Relaxed crystal structures

Ag2ZnSiTe4 (I-42m), relaxed in r2SCAN:
{"group": "I-42m", "cell": {"a": 6.084, "c": 12.95}, "sites": [["Zn", "2a", 0, 0, 0], ["Ag", "4d", 0, 0.5, 0.25], ["Si", "2b", 0, 0, 0.5], ["Te", "8i", 0.2395, 0.2395, 0.3841]]}

Ag2ZnTiTe4 (I-42m), relaxed in r2SCAN:
{"group": "I-42m", "cell": {"a": 6.234, "c": 12.691}, "sites": [["Zn", "2a", 0, 0, 0], ["Ag", "4d", 0, 0.5, 0.25], ["Ti", "2b", 0, 0, 0.5], ["Te", "8i", 0.2474, 0.2474, 0.3838]]}

Zn2AuGaTe4 (I-42m), relaxed in r2SCAN:
{"group": "I-42m", "cell": {"a": 6.193, "c": 12.21}, "sites": [["Au", "2a", 0, 0, 0], ["Zn", "4d", 0, 0.5, 0.25], ["Ga", "2b", 0, 0, 0.5], ["Te", "8i", 0.2437, 0.2437, 0.3728]]}

Zn2AuInTe4 (I-42m), relaxed in r2SCAN:
{"group": "I-42m", "cell": {"a": 6.274, "c": 12.551}, "sites": [["Au", "2a", 0, 0, 0], ["Zn", "4d", 0, 0.5, 0.25], ["In", "2b", 0, 0, 0.5], ["Te", "8i", 0.2553, 0.2553, 0.3677]]}

HgZnSi2As4 (I-42m), relaxed in r2SCAN:
{"group": "I-42m", "cell": {"a": 5.572, "c": 11.722}, "sites": [["Zn", "2a", 0, 0, 0], ["Si", "4d", 0, 0.5, 0.25], ["Hg", "2b", 0, 0, 0.5], ["As", "8i", 0.263, 0.263, 0.3673]]}

Zn2AuGaSe4 (I-42m), relaxed in r2SCAN:
{"group": "I-42m", "cell": {"a": 5.79, "c": 11.252}, "sites": [["Au", "2a", 0, 0, 0], ["Zn", "4d", 0, 0.5, 0.25], ["Ga", "2b", 0, 0, 0.5], ["Se", "8i", 0.2368, 0.2368, 0.3715]]}

Zn2AuInTe4 (I-4), relaxed in r2SCAN:
{"group": "I-4", "cell": {"a": 6.274, "c": 12.524}, "sites": [["Au", "2a", 0, 0, 0], ["In", "2c", 0, 0.5, 0.25], ["Zn", "2b", 0, 0, 0.5], ["Zn", "2d", 0, 0.5, 0.75], ["Te", "8g", 0.2673, 0.2448, 0.1217]]}

Zn2AuInTe4 (Pmn21), relaxed in r2SCAN:
{"group": "Pmn2_1", "cell": {"a": 8.835, "b": 7.652, "c": 7.301}, "sites": [["Zn", "4b", 0.2493, 0.3381, 0.003], ["Au", "2a", 0, 0.8391, 1.0159], ["In", "2a", 0, 0.1727, 0.504], ["Te", "4b", 0.2581, 0.3412, 0.3676], ["Te", "2a", 0, 0.822, 0.3863], ["Te", "2a", 0, 0.1759, 0.8907]]}
